Relaxed point defects in LaBi3S6 (P21/m)

Each is one defect in a periodic cell, named by the atoms that it adds and removes. Nearby atoms may have rearranged, and its site needn't be the most stable one. Unless it was free, the lattice is the bulk crystal's, which may come from another functional.

One S vacancy (Bi18La6S35, charge +2), relaxed in r2SCAN:
59
Lattice="-0.2182 0 11.0117 11.3679 0 -0.1585 0 12.1016 0" pbc="T T T"
Bi 1.953 3.033 0.493
Bi 1.923 7.099 0.502
S 7.144 7.065 0.457
Bi 1.919 11.075 0.495
S 7.138 11.097 0.456
S 10.8 3.03 1.242
S 10.79 7.063 1.226
S 10.786 11.1 1.226
Bi 6.101 9.079 1.784
Bi 5.941 0.781 2.096
Bi 5.949 5.275 2.093
S 2.35 1.006 2.271
S 2.351 5.046 2.27
S 2.339 9.08 2.285
Bi 11.189 1.026 3.289
Bi 11.187 5.042 3.287
Bi 11.128 9.086 3.326
S 8.142 1.033 3.437
S 8.148 5.008 3.438
S 8.167 9.075 3.479
S 5.132 7.017 3.897
S 5.131 11.142 3.898
S 5.095 3.026 3.956
S 1.181 7.076 4.826
S 1.175 11.11 4.83
S 1.159 3.042 4.861
La 3.463 1.038 5.324
La 3.466 5.019 5.319
La 3.454 9.082 5.332
La 7.597 3.017 5.542
La 7.665 7.054 5.554
La 7.661 11.083 5.557
S 9.937 0.997 6.012
S 9.941 5.017 6.009
S 9.981 9.06 6.026
S 5.998 9.064 6.834
S 5.987 0.983 6.863
S 5.989 5.049 6.867
S 2.947 3.023 7.397
S 2.978 7.053 7.379
S 2.975 11.092 7.382
Bi -0.126 3.013 7.507
Bi 0.014 7.05 7.508
Bi 0.008 11.084 7.514
S 8.832 7.065 8.592
S 8.827 11.086 8.596
S 8.724 3.028 8.669
Bi 5.06 3.013 8.828
Bi 5.097 7.037 8.96
Bi 5.093 11.097 8.965
S 0.417 0.998 9.608
S 0.428 5.044 9.601
S 0.419 9.074 9.609
Bi 9.34 0.948 10.344
Bi 9.355 5.096 10.341
S 4.097 1.043 10.434
S 4.122 4.976 10.439
S 4.009 9.063 10.41
Bi 9.305 9.071 10.357

One S vacancy (Bi18La6S35, charge -2), loosely relaxed in r2SCAN:
59
Lattice="-0.2182 0 11.0117 11.3679 0 -0.1585 0 12.1016 0" pbc="T T T"
S 7.197 10.705 0.308
S 7.135 6.952 0.425
Bi 1.874 2.973 0.502
Bi 1.846 7.048 0.511
Bi 1.837 11.074 0.513
Bi 6.667 1.587 1.205
S 10.715 2.995 1.224
S 10.739 7.049 1.245
S 10.731 11.071 1.269
Bi 6.063 4.707 1.837
Bi 6.028 8.964 1.88
S 2.314 0.997 2.251
S 2.284 5.01 2.261
S 2.31 9.053 2.269
Bi 11.07 1.043 3.377
S 8.251 1.12 3.408
Bi 11.109 5.036 3.39
Bi 11.161 9.117 3.382
S 8.153 5.027 3.46
S 8.153 9.054 3.467
S 5.126 3.087 4.019
S 5.127 11.023 3.956
S 5.113 7.103 4.086
S 1.168 7.064 4.848
S 1.158 3.042 4.859
S 1.167 11.09 4.851
La 3.582 0.978 5.181
La 3.528 5.074 5.288
La 3.536 9.101 5.369
La 7.642 3.039 5.543
La 7.589 11.089 5.483
La 7.62 7.062 5.559
S 9.935 1.005 6.049
S 9.937 5.024 6.044
S 9.935 9.056 6.034
S 6.037 0.998 6.861
S 6.035 5.06 6.924
S 6.046 9.086 6.987
S 3.015 3.002 7.307
S 2.972 7.031 7.427
S 3.01 11.147 7.385
Bi -0.065 2.955 7.615
Bi -0.009 7.097 7.55
Bi 0.004 11.113 7.672
S 8.8 7.075 8.577
S 8.809 11.139 8.594
S 8.763 3.044 8.681
Bi 5.073 3.021 8.83
Bi 5.092 7.026 9.035
Bi 5.133 11.04 8.971
S 0.548 1.009 9.522
S 0.362 5.059 9.631
S 0.384 9.092 9.606
S 4.182 1.081 10.44
S 4.014 4.95 10.408
Bi 9.248 5.176 10.394
S 3.967 9.058 10.417
Bi 9.075 9.161 10.408
Bi 9.078 1.091 10.504

One S vacancy (Bi18La6S35, charge -1, atomic moments summing to 0.7 μB), relaxed in r2SCAN:
59
Lattice="-0.2182 0 11.0117 11.3679 0 -0.1585 0 12.1016 0" pbc="T T T"
S 7.139 7.017 0.431
S 7.18 10.871 0.379
Bi 1.883 2.984 0.511
Bi 1.86 7.05 0.513
Bi 1.863 11.072 0.51
S 10.722 3.003 1.239
S 10.745 7.062 1.239
S 10.741 11.079 1.245
Bi 6.499 1.346 1.391
Bi 6.132 4.796 1.797
Bi 6.021 9.021 1.928
S 2.308 0.995 2.26
S 2.296 5.022 2.265
S 2.318 9.065 2.27
S 8.243 1.042 3.43
Bi 11.095 1.047 3.363
Bi 11.126 5.05 3.372
Bi 11.166 9.114 3.383
S 8.179 5.031 3.463
S 8.157 9.052 3.481
S 5.15 3.052 3.907
S 5.124 7.098 4.039
S 5.125 11.012 3.977
S 1.172 7.074 4.844
S 1.162 3.045 4.858
S 1.172 11.094 4.852
La 3.576 0.983 5.179
La 3.547 5.058 5.254
La 3.532 9.077 5.37
La 7.639 3.021 5.517
La 7.596 11.076 5.508
La 7.619 7.056 5.564
S 9.941 1.016 6.05
S 9.944 5.025 6.047
S 9.95 9.071 6.04
S 6.024 0.997 6.847
S 6.03 5.026 6.888
S 6.037 9.076 6.981
S 3.012 2.994 7.306
S 2.977 7.003 7.409
S 2.99 11.143 7.385
Bi -0.08 2.985 7.583
Bi 0.001 7.083 7.557
Bi -0.003 11.098 7.624
S 8.817 7.094 8.589
S 8.812 11.146 8.605
S 8.746 3.057 8.679
Bi 5.069 3.002 8.837
Bi 5.09 7.024 9.017
Bi 5.101 11.047 8.965
S 0.427 1.021 9.592
S 0.373 5.069 9.629
S 0.366 9.095 9.618
S 4.099 1.058 10.425
S 4.027 4.947 10.41
Bi 9.263 5.188 10.393
S 3.985 9.053 10.411
Bi 9.133 9.177 10.415
Bi 9.157 1.072 10.455

One La vacancy (Bi18La5S36, charge -3), relaxed in r2SCAN:
59
Lattice="-0.2182 0 11.0117 11.3679 0 -0.1585 0 12.1016 0" pbc="T T T"
S 7.195 3.04 0.434
Bi 1.946 7.11 0.447
S 7.148 7.127 0.392
S 7.155 11.054 0.394
Bi 1.968 3.031 0.533
Bi 1.94 11.056 0.459
S 10.798 3.029 1.232
S 10.778 7.078 1.243
S 10.778 11.095 1.246
Bi 6.059 9.089 1.813
Bi 6.161 1.051 1.955
Bi 6.155 5.016 1.958
S 2.319 0.989 2.267
S 2.318 5.067 2.264
S 2.288 9.078 2.292
Bi 11.092 1.006 3.322
Bi 11.102 5.073 3.321
Bi 11.113 9.089 3.317
S 8.255 5.116 3.444
S 8.257 0.953 3.453
S 8.116 9.083 3.526
S 5.016 3.037 3.808
S 5.118 7.028 3.954
S 5.12 11.145 3.954
S 1.14 3.048 4.834
S 1.188 7.107 4.816
S 1.193 11.085 4.816
La 3.52 1.048 5.274
La 3.52 5.018 5.277
La 3.53 9.085 5.276
La 7.605 6.946 5.555
La 7.606 11.205 5.558
S 10.026 5.116 6.046
S 9.931 9.054 6.031
S 10.028 0.902 6.054
S 6.03 9.075 6.874
S 5.924 0.911 7.026
S 5.93 5.126 7.02
S 2.956 7.076 7.34
S 2.955 11.082 7.341
S 2.98 3.026 7.355
Bi -0.137 3.01 7.472
Bi -0.017 7.047 7.5
Bi -0.013 11.071 7.503
S 8.814 3.025 8.63
S 8.841 7.054 8.613
S 8.844 11.092 8.609
Bi 5.125 3.021 8.854
Bi 5.072 6.992 8.896
Bi 5.067 11.149 8.899
S 0.419 1.007 9.616
S 0.416 5.038 9.625
S 0.392 9.076 9.712
S 4.027 1.025 10.411
Bi 9.311 1.019 10.37
S 4.019 5.02 10.405
Bi 9.308 5.008 10.377
Bi 9.23 9.062 10.41
S 3.897 9.066 10.492

One Bi vacancy (Bi17La6S36, charge -3), loosely relaxed in r2SCAN:
59
Lattice="-0.2182 0 11.0117 11.3679 0 -0.1585 0 12.1016 0" pbc="T T T"
Bi 1.826 3.03 0.407
Bi 1.817 7.008 0.442
Bi 1.825 11.158 0.435
S 7.116 3.034 0.503
S 7.13 7.066 0.454
S 7.133 11.107 0.456
S 10.733 3.027 1.213
S 10.744 7.117 1.287
S 10.748 11.053 1.281
Bi 6.029 1.039 1.902
Bi 6.03 5.029 1.907
Bi 6.054 9.087 1.872
S 2.324 1.041 2.232
S 2.326 5.014 2.23
S 2.337 9.084 2.278
Bi 11.233 9.092 3.277
Bi 11.188 1.048 3.398
Bi 11.189 5.022 3.423
S 8.165 9.082 3.443
S 8.134 1.044 3.464
S 8.138 5.01 3.467
S 5.153 3.034 3.966
S 5.119 7.073 3.964
S 5.115 11.096 3.966
S 1.229 7.035 4.848
S 1.223 11.148 4.847
S 1.141 3.032 4.869
La 3.511 1.05 5.329
La 3.51 5.018 5.321
La 3.53 9.083 5.301
La 7.678 7.056 5.511
La 7.668 11.091 5.512
La 7.745 3.02 5.609
S 9.895 0.858 5.951
S 9.899 5.159 5.963
S 9.986 9.056 6.03
S 6.062 0.997 6.885
S 6.064 5.053 6.882
S 6.046 9.073 6.878
S 3.045 3.032 7.353
S 3.024 7.063 7.366
S 3.028 11.094 7.366
Bi -0.068 6.942 7.502
Bi -0.077 11.192 7.488
S 8.761 3.035 8.592
S 8.813 7.057 8.601
S 8.81 11.095 8.593
Bi 5.137 3.024 8.855
Bi 5.104 7.058 8.953
Bi 5.104 11.085 8.954
S 0.391 0.966 9.66
S 0.399 5.095 9.674
S 0.384 9.076 9.657
Bi 9.271 1.075 10.297
Bi 9.27 4.972 10.312
S 4.016 1.009 10.358
S 4.024 5.034 10.361
S 4.01 9.075 10.394
Bi 9.296 9.068 10.391

One interstitial S atom (Bi18La6S37, charge -2), loosely relaxed in r2SCAN:
61
Lattice="-0.2182 0 11.0117 11.3679 0 -0.1585 0 12.1016 0" pbc="T T T"
S 7.112 3.072 0.421
S 7.112 7.029 0.421
Bi 1.878 2.997 0.516
Bi 1.889 7.09 0.513
Bi 2.153 11.097 0.48
S 7.128 11.108 0.476
S 11.014 11.053 0.868
S 10.742 3.045 1.137
S 10.749 7.025 1.123
Bi 5.971 1.07 1.795
Bi 5.972 9.024 1.809
Bi 6.042 5.049 1.979
S 2.364 1.003 2.246
S 2.32 5.038 2.244
S 2.396 9.073 2.24
S 9.244 11.112 3.213
Bi 10.822 0.986 3.446
Bi 11.204 5.049 3.389
Bi 10.857 9.161 3.422
S 7.968 1.494 3.5
S 8.099 5.048 3.543
S 7.982 8.609 3.497
S 5.094 11.099 3.892
S 5.037 3.083 4.007
S 5.031 7.025 3.99
S 1.17 11.112 4.791
S 1.227 3.15 4.869
S 1.221 6.97 4.858
La 3.467 9.069 5.248
La 3.474 1.026 5.25
La 3.439 5.052 5.376
La 7.567 11.09 5.43
La 7.568 3.082 5.668
La 7.58 7.001 5.656
S 9.945 1.012 6.023
S 9.918 5.011 5.985
S 9.955 9.037 6.007
S 5.988 0.979 6.883
S 5.989 9.097 6.882
S 5.951 5.043 6.969
S 3.015 11.095 7.344
S 2.982 2.964 7.406
S 2.981 7.121 7.408
Bi 0.033 11.077 7.439
Bi 0.012 3.055 7.527
Bi 0.01 7.005 7.51
S 8.853 11.078 8.534
S 8.842 3.002 8.574
S 8.833 7.046 8.562
Bi 5.167 11.087 8.857
Bi 5.098 3.044 8.99
Bi 5.106 7.034 8.986
S 0.463 1.034 9.492
S 0.464 9.007 9.469
S 0.404 5.027 9.562
Bi 9.397 0.936 10.327
Bi 9.401 9.086 10.322
S 4.052 1.011 10.372
S 3.971 5.04 10.387
Bi 9.302 5.021 10.369
S 4.057 9.069 10.369

One interstitial S atom (Bi18La6S37, charge -1, atomic moments summing to 0.7 μB), loosely relaxed in r2SCAN:
61
Lattice="-0.2182 0 11.0117 11.3679 0 -0.1585 0 12.1016 0" pbc="T T T"
S 7.135 3.119 0.436
Bi 1.859 7.026 0.437
S 7.034 11.101 0.441
Bi 2.048 11.164 0.447
Bi 1.886 2.986 0.538
S 7.073 7.188 0.46
S 10.943 11.022 1.019
S 10.737 3.045 1.166
S 10.75 7.048 1.193
Bi 5.665 9.129 1.653
Bi 5.961 1.099 1.791
Bi 6.066 5.13 1.968
S 2.332 5.039 2.24
S 2.491 9.073 2.187
S 2.293 0.998 2.275
S 8.929 10.4 3.1
Bi 10.74 1.006 3.404
Bi 11.205 5.012 3.372
S 8.048 1.319 3.462
S 8.149 5.131 3.53
S 7.678 8.83 3.538
Bi -0.042 9.142 3.491
S 5.082 11.179 3.919
S 5.107 3.097 3.954
S 5.135 7.071 4.01
S 1.254 6.997 4.845
S 1.262 3.13 4.866
S 1.248 11.021 4.852
La 3.496 1.058 5.256
La 3.503 5.071 5.349
La 3.541 9.101 5.329
La 7.574 11.11 5.475
La 7.629 3.077 5.592
La 7.649 7.029 5.727
S 9.968 8.968 5.927
S 9.976 0.969 6.016
S 9.963 4.983 6.004
S 6.016 1.043 6.894
S 6.025 9.138 6.95
S 6.012 5.036 6.954
S 3.016 3.029 7.41
S 3.006 7.098 7.402
S 3.009 11.169 7.367
Bi 0.113 3.044 7.465
Bi -0.027 7.032 7.531
Bi -0.005 11.011 7.465
S 8.872 2.985 8.568
S 8.833 7.027 8.598
S 8.83 11.05 8.55
Bi 5.158 11.159 8.862
Bi 5.12 3.091 9.014
Bi 5.12 7.051 8.965
S 0.453 0.969 9.519
S 0.407 9.011 9.528
S 0.413 5.018 9.601
S 3.965 9.099 10.248
Bi 9.367 0.94 10.274
S 4.028 1.074 10.405
Bi 9.305 4.934 10.379
S 3.993 5.086 10.417
Bi 9.323 9.042 10.392

One interstitial La atom (Bi18La7S36, charge +3), loosely relaxed in r2SCAN:
61
Lattice="-0.2182 0 11.0117 11.3679 0 -0.1585 0 12.1016 0" pbc="T T T"
Bi 1.256 11.097 0.201
S 7.241 3.126 0.413
S 7.233 6.981 0.414
Bi 1.928 3.058 0.493
Bi 1.917 7.038 0.481
S 7.027 11.087 0.531
S 10.793 3.038 1.234
S 10.785 7.06 1.223
La 4.226 11.088 1.328
S 10.449 11.101 1.301
Bi 6.35 1.331 2.012
Bi 6.074 5.045 1.957
Bi 6.342 8.757 2.027
S 2.316 9.065 2.24
S 2.323 1.018 2.25
S 2.349 5.048 2.267
Bi 11.145 5.054 3.228
Bi 11.213 1.053 3.351
Bi 11.218 9.06 3.356
S 8.188 5.041 3.532
S 8.28 1.061 3.578
S 8.276 9.014 3.585
S 5.203 3.064 3.951
S 5.21 7.027 3.969
S 5.171 11.103 4.01
S 1.195 3.054 4.838
S 1.198 7.073 4.839
S 1.196 11.109 4.821
La 3.505 1.041 5.295
La 3.517 5.046 5.316
La 3.51 9.058 5.306
La 7.669 3.049 5.642
La 7.664 11.083 5.625
La 7.67 7.024 5.652
S 9.998 0.98 6.022
S 10.03 5.031 6.031
S 10.004 9.073 6.024
S 6.024 1.013 6.881
S 6.024 9.061 6.89
S 5.999 5.033 6.966
S 2.983 11.098 7.313
S 2.987 3.036 7.373
S 2.99 7.045 7.373
Bi -0.022 11.084 7.437
Bi 0.038 3.049 7.473
Bi 0.037 7.015 7.471
S 8.837 3.053 8.555
S 8.838 7.036 8.564
S 8.764 11.095 8.56
Bi 5.106 11.091 8.79
Bi 5.081 3.06 8.937
Bi 5.075 7.015 8.949
S 0.284 1.013 9.648
S 0.466 5.037 9.582
S 0.279 9.078 9.651
S 3.943 0.976 10.319
Bi 9.114 1.039 10.279
Bi 9.368 5.039 10.346
Bi 9.108 9.041 10.295
S 3.93 9.099 10.309
S 4.03 5.034 10.443

One interstitial Bi atom (Bi19La6S36, charge +5), loosely relaxed in r2SCAN:
61
Lattice="-0.2182 0 11.0117 11.3679 0 -0.1585 0 12.1016 0" pbc="T T T"
Bi 1.918 3.027 0.347
Bi 1.92 7.056 0.333
Bi 2.242 11.095 0.377
S 7.081 3.071 0.563
S 7.079 7.025 0.559
S 7.053 11.107 0.615
S 11.035 11.071 0.789
S 10.813 3.046 1.197
S 10.811 7.051 1.19
Bi 5.708 5.049 1.567
Bi 5.718 1.199 2.009
Bi 5.718 8.9 2.012
S 2.432 1.012 2.196
S 2.459 5.045 2.161
S 2.445 9.062 2.194
Bi 8.814 11.1 2.395
Bi 0.014 5.044 3.183
Bi 0.088 8.99 3.445
Bi 0.073 1.119 3.471
S 7.885 1.114 3.573
S 7.889 8.977 3.563
S 8.607 5.025 3.918
S 5.132 3.04 4.025
S 5.134 7.054 4.03
S 5.094 11.099 4.034
S 1.224 3.012 4.818
S 1.242 7.103 4.821
S 1.25 11.114 4.807
La 3.517 5.04 5.343
La 3.516 1.005 5.392
La 3.512 9.1 5.388
La 7.545 2.992 5.744
La 7.565 7.08 5.739
S 9.59 5.027 5.76
La 7.529 11.084 5.765
S 9.967 9.074 5.948
S 9.971 0.978 5.953
S 5.943 5.042 6.993
S 5.963 0.984 7.065
S 5.96 9.076 7.056
Bi -0.085 11.077 7.36
S 2.943 11.093 7.449
S 2.933 3.03 7.465
S 2.942 7.049 7.451
Bi 0.049 2.934 7.564
Bi 0.053 7.131 7.551
S 8.8 3.073 8.554
S 8.798 6.997 8.552
S 8.795 11.089 8.574
Bi 5.03 11.079 8.914
Bi 5.11 2.992 8.974
Bi 5.111 7.072 8.972
S 0.435 1.101 9.479
S 0.425 8.969 9.465
S 0.362 5.038 9.599
Bi 9.329 1.039 10.211
Bi 9.326 9.022 10.216
Bi 9.231 5.033 10.346
S 3.931 5.034 10.394
S 4.006 1.007 10.454
S 4.005 9.058 10.457

One interstitial Bi atom (Bi19La6S36, charge +3), loosely relaxed in r2SCAN:
61
Lattice="-0.2182 0 11.0117 11.3679 0 -0.1585 0 12.1016 0" pbc="T T T"
Bi 2.201 11.107 0.249
S 7.114 2.987 0.541
Bi 1.944 3.103 0.477
Bi 1.936 6.985 0.468
S 7.107 7.106 0.538
S 6.997 11.085 0.644
S 11.111 11.094 1.015
S 10.817 3.031 1.281
S 10.811 7.076 1.279
Bi 6.12 5.044 1.932
Bi 5.703 1.195 1.98
Bi 5.681 8.898 1.976
S 2.487 0.998 2.21
S 2.495 9.091 2.209
S 2.338 5.049 2.302
Bi 8.775 11.073 2.415
Bi 11.112 5.056 3.31
Bi 0.148 1.062 3.466
Bi 0.165 9.061 3.457
S 7.873 1.09 3.593
S 8.213 5.043 3.56
S 7.839 8.976 3.603
S 5.166 3.035 4.053
S 5.153 7.047 4.068
S 5.109 11.099 4.101
S 1.257 3.008 4.856
S 1.25 7.112 4.86
S 1.304 11.118 4.901
La 3.536 5.036 5.37
La 3.573 1.014 5.455
La 3.568 9.087 5.456
La 7.682 3.062 5.698
La 7.682 6.998 5.706
La 7.537 11.083 5.824
S 9.972 0.982 5.984
S 9.964 9.085 5.986
S 10.048 5.022 6.053
S 6.036 5.031 7.017
S 6.043 1.044 7.063
S 6.036 9.021 7.065
Bi 0.06 2.995 7.521
S 2.994 3.059 7.475
S 2.99 7.01 7.467
Bi 0.067 7.071 7.534
Bi -0.109 11.08 7.5
S 3.003 11.097 7.505
S 8.868 3.053 8.63
S 8.856 7.036 8.631
S 8.811 11.101 8.66
Bi 5.125 11.08 8.913
Bi 5.117 3.062 9.052
Bi 5.113 7.002 9.055
S 0.474 1.035 9.585
S 0.464 9.054 9.572
S 0.425 5.048 9.656
Bi 9.391 1.074 10.326
Bi 9.384 9.015 10.321
S 4.044 0.984 10.445
Bi 9.324 5.045 10.398
S 4.035 9.078 10.44
S 4.003 5.03 10.532

One interstitial Bi atom (Bi19La6S36, charge +2, atomic moments summing to 0.6 μB), relaxed in r2SCAN:
61
Lattice="-0.2182 0 11.0117 11.3679 0 -0.1585 0 12.1016 0" pbc="T T T"
Bi 2.203 11.097 0.294
S 7.108 2.986 0.544
Bi 1.919 3.085 0.495
Bi 1.908 7.019 0.503
S 7.104 7.116 0.534
S 6.929 11.09 0.603
S 11.083 11.085 0.899
S 10.801 3 1.287
S 10.788 7.087 1.291
Bi 5.706 1.141 1.927
Bi 6.103 5.052 1.949
Bi 5.699 8.961 1.921
S 2.467 0.976 2.225
S 2.468 9.109 2.234
S 2.336 5.045 2.303
Bi 8.904 11.095 2.514
Bi 11.141 5.055 3.329
Bi 0.106 1.008 3.543
Bi 0.089 9.122 3.545
S 7.849 1.093 3.583
S 8.201 5.047 3.551
S 7.842 8.993 3.577
S 5.155 3.046 4.052
S 5.158 7.049 4.063
S 5.108 11.098 4.108
S 1.265 3.022 4.868
S 1.25 7.078 4.866
S 1.328 11.111 4.93
La 3.545 5.052 5.367
La 3.594 1.021 5.457
La 3.587 9.074 5.451
La 7.679 3.062 5.684
La 7.677 7.009 5.681
La 7.56 11.088 5.796
S 9.999 0.985 5.983
S 10.024 5.016 6.036
S 10.001 9.061 5.981
S 6.047 5.033 6.998
S 6.06 1.041 7.06
S 6.056 9.031 7.058
Bi 0.065 3.013 7.525
S 3.011 3.072 7.469
S 2.998 7.018 7.468
Bi 0.076 7.051 7.52
Bi -0.069 11.081 7.53
S 3.022 11.092 7.496
S 8.869 3.052 8.622
S 8.856 7.022 8.62
S 8.818 11.09 8.63
Bi 5.144 11.086 8.958
Bi 5.129 3.076 9.058
Bi 5.126 6.996 9.056
S 0.467 1.043 9.562
S 0.457 9.025 9.558
S 0.427 5.037 9.674
Bi 9.387 1.053 10.33
Bi 9.372 9.013 10.325
S 4.013 1.018 10.414
Bi 9.323 5.042 10.402
S 4.008 9.049 10.412
S 3.998 5.034 10.524

S in place of one La atom (Bi18La5S37, charge +1), loosely relaxed in r2SCAN:
60
Lattice="-0.2182 0 11.0117 11.3679 0 -0.1585 0 12.1016 0" pbc="T T T"
Bi 1.865 3.029 0.368
S 7.015 3.034 0.406
Bi 1.954 7.138 0.436
Bi 1.934 11.046 0.458
S 7.169 6.98 0.569
S 7.176 11.177 0.569
S 10.811 3.031 1.27
S 10.814 7.055 1.309
S 10.802 11.114 1.314
Bi 5.728 0.978 1.57
Bi 5.715 5.08 1.564
Bi 6.074 9.075 2.024
S 2.431 5.017 2.245
S 2.424 1.04 2.253
S 2.343 9.079 2.289
Bi 11.2 9.08 3.294
Bi 0.031 1.039 3.507
S 7.932 1.372 3.458
S 7.92 4.697 3.452
Bi 0.044 5.045 3.49
S 8.196 9.075 3.567
S 5.124 3.03 3.944
S 5.166 7.047 3.991
S 5.171 11.121 3.991
S 7.213 3.035 4.433
S 1.279 3.045 4.898
S 1.271 7.072 4.867
S 1.269 11.115 4.863
La 3.576 9.083 5.309
La 3.537 0.95 5.492
La 3.539 5.109 5.488
La 7.623 6.976 5.623
La 7.622 11.163 5.622
S 9.994 0.887 6.003
S 9.994 5.121 5.995
S 9.992 9.049 6.06
S 6.093 9.073 6.927
S 5.987 0.929 7.035
S 5.995 5.094 7.021
S 2.986 3.023 7.442
Bi 11.104 3.011 7.36
S 3.007 7.145 7.449
S 2.999 11.007 7.449
Bi -0.042 7.019 7.486
Bi -0.036 11.09 7.486
S 8.753 3.022 8.67
S 8.849 7.055 8.663
S 8.852 11.085 8.663
Bi 5.229 3.021 8.755
Bi 5.134 7.086 8.939
Bi 5.128 11.059 8.935
S 0.386 1.029 9.64
S 0.382 5.01 9.644
S 0.438 9.077 9.723
S 3.961 0.969 10.333
S 3.957 5.066 10.319
Bi 9.288 1.008 10.42
Bi 9.287 5.017 10.421
Bi 9.342 9.064 10.403
S 4.005 9.053 10.541

S in place of one La atom (Bi18La5S37, charge +3), loosely relaxed in r2SCAN:
60
Lattice="-0.2182 0 11.0117 11.3679 0 -0.1585 0 12.1016 0" pbc="T T T"
S 7.051 3.032 0.436
Bi 1.934 7.078 0.365
Bi 1.941 11.084 0.387
Bi 1.923 3.036 0.475
S 7.198 7.084 0.668
S 7.209 11.066 0.673
S 10.792 3.022 1.15
S 10.833 7.091 1.273
S 10.828 11.088 1.277
Bi 5.781 0.951 1.642
Bi 5.77 5.101 1.633
Bi 5.729 9.08 1.647
S 2.422 1.047 2.246
S 2.416 5.017 2.241
S 2.487 9.075 2.219
Bi 0.059 9.078 3.265
Bi 0.022 0.999 3.498
S 7.974 1.382 3.483
S 7.966 4.683 3.48
Bi 0.015 5.075 3.494
S 5.182 3.028 3.951
S 5.164 7.001 4.015
S 8.634 9.052 3.965
S 5.177 11.161 4.016
S 7.248 3.031 4.451
S 1.271 3.054 4.855
S 1.253 7.047 4.863
S 1.278 11.138 4.867
La 3.602 9.082 5.297
La 3.516 0.96 5.493
La 3.516 5.102 5.497
La 7.541 6.879 5.701
La 7.557 11.256 5.696
S 9.526 9.06 5.848
S 10.027 0.92 5.997
S 10.021 5.101 5.999
S 6.021 9.072 6.943
S 5.942 0.983 7.107
S 5.944 5.042 7.111
Bi 11.187 3.009 7.264
S 2.939 3.017 7.476
S 2.967 7.128 7.483
S 2.982 11.024 7.48
Bi -0.039 6.938 7.555
Bi -0.01 11.195 7.556
S 8.799 3.02 8.642
S 8.82 7.076 8.629
S 8.83 11.069 8.617
Bi 5.151 3.015 8.894
Bi 5.14 7.019 8.886
Bi 5.153 11.109 8.892
S 0.396 0.94 9.566
S 0.386 5.112 9.576
S 0.425 9.087 9.715
S 3.967 0.939 10.403
Bi 9.285 1.048 10.364
Bi 9.276 4.978 10.372
S 3.957 5.093 10.398
Bi 9.306 9.072 10.382
S 3.981 9.067 10.499

S in place of one La atom (Bi18La5S37, charge -1), loosely relaxed in r2SCAN:
60
Lattice="-0.2182 0 11.0117 11.3679 0 -0.1585 0 12.1016 0" pbc="T T T"
Bi 1.895 3.034 0.446
S 7.023 3.03 0.398
Bi 1.928 7.132 0.443
Bi 1.907 11.054 0.461
S 7.158 7.022 0.561
S 7.163 11.15 0.564
S 10.803 3.029 1.269
S 10.772 7.074 1.293
S 10.764 11.099 1.301
Bi 5.794 1.077 1.792
Bi 5.798 4.969 1.817
Bi 6.076 9.077 1.909
S 2.338 5.064 2.247
S 2.335 0.995 2.253
S 2.315 9.081 2.299
Bi 11.266 1.021 3.346
S 8.178 1.291 3.291
S 8.172 4.758 3.296
Bi 11.283 5.063 3.33
Bi 11.18 9.084 3.326
S 8.156 9.075 3.575
S 4.88 3.037 3.759
S 5.166 7.016 3.992
S 5.167 11.149 3.995
S 8.152 3.019 4.438
S 1.159 3.054 4.881
S 1.243 7.091 4.863
S 1.244 11.097 4.863
La 3.569 9.083 5.313
La 3.543 1.036 5.356
La 3.541 5.028 5.36
La 7.608 6.957 5.613
La 7.608 11.176 5.614
S 10.005 0.849 6.059
S 10.004 5.162 6.053
S 9.96 9.049 6.069
S 6.089 9.072 6.898
S 5.961 0.915 7.049
S 5.969 5.107 7.039
Bi 11.122 3.013 7.349
S 2.964 3.023 7.402
S 3.001 7.109 7.406
S 2.997 11.05 7.407
Bi -0.026 7.052 7.524
Bi -0.023 11.064 7.525
S 8.751 3.022 8.668
S 8.83 7.057 8.665
S 8.833 11.079 8.664
Bi 5.166 3.025 8.801
Bi 5.098 11.115 8.943
Bi 5.1 7.025 8.953
S 0.373 1.023 9.647
S 0.371 5.017 9.653
S 0.374 9.075 9.747
S 3.974 0.993 10.398
Bi 9.264 1.005 10.419
S 3.971 5.042 10.396
Bi 9.265 5.016 10.421
Bi 9.248 9.056 10.443
S 3.95 9.053 10.534

S in place of one La atom (Bi18La5S37, charge -3), loosely relaxed in r2SCAN:
60
Lattice="-0.2182 0 11.0117 11.3679 0 -0.1585 0 12.1016 0" pbc="T T T"
S 7.145 7.155 0.404
Bi 2.019 11.102 0.438
S 7.101 3.006 0.513
Bi 1.938 3.126 0.531
Bi 1.949 7.186 0.5
S 7.024 11.179 0.466
S 10.898 11.118 1.214
S 10.793 3.068 1.298
S 10.774 7.151 1.295
Bi 6.038 9.106 1.835
Bi 5.698 1.155 1.872
Bi 6.155 5.067 2.013
S 2.465 1.03 2.25
S 2.302 5.126 2.292
S 2.295 9.137 2.328
S 8.8 0.091 3.032
Bi 11.084 9.123 3.342
Bi 11.275 1.01 3.446
Bi 11.113 5.091 3.376
S 8.252 5.137 3.476
S 8.111 8.957 3.54
S 7.578 1.553 3.837
S 4.905 3.137 3.841
S 5.103 7.057 3.992
S 5.069 11.131 3.973
S 1.167 7.17 4.848
S 1.201 3.175 4.938
S 1.222 11.139 4.893
La 3.519 9.112 5.318
La 3.543 1.08 5.377
La 3.489 5.088 5.361
La 7.587 11.231 5.478
La 7.596 6.953 5.595
S 10.024 1.001 6.062
S 10.003 5.143 6.093
S 9.929 9.111 6.073
S 6.031 9.112 6.9
S 5.943 0.925 7.069
S 5.926 5.149 7.054
S 2.995 3.063 7.422
Bi 11.202 3.058 7.371
S 2.936 7.128 7.405
S 2.952 11.096 7.4
Bi -0.033 7.099 7.527
Bi -0.075 11.142 7.576
S 8.802 3.041 8.723
S 8.848 7.077 8.665
S 8.813 11.141 8.673
Bi 5.159 3.076 8.878
Bi 5.065 7.02 8.947
Bi 5.113 11.157 8.872
S 0.386 1.044 9.675
S 0.4 5.088 9.694
S 0.393 9.107 9.701
S 3.979 1.068 10.341
S 4.013 5.042 10.443
Bi 9.305 5.023 10.442
Bi 9.261 9.073 10.446
Bi 9.283 1.011 10.506
S 3.909 9.053 10.532
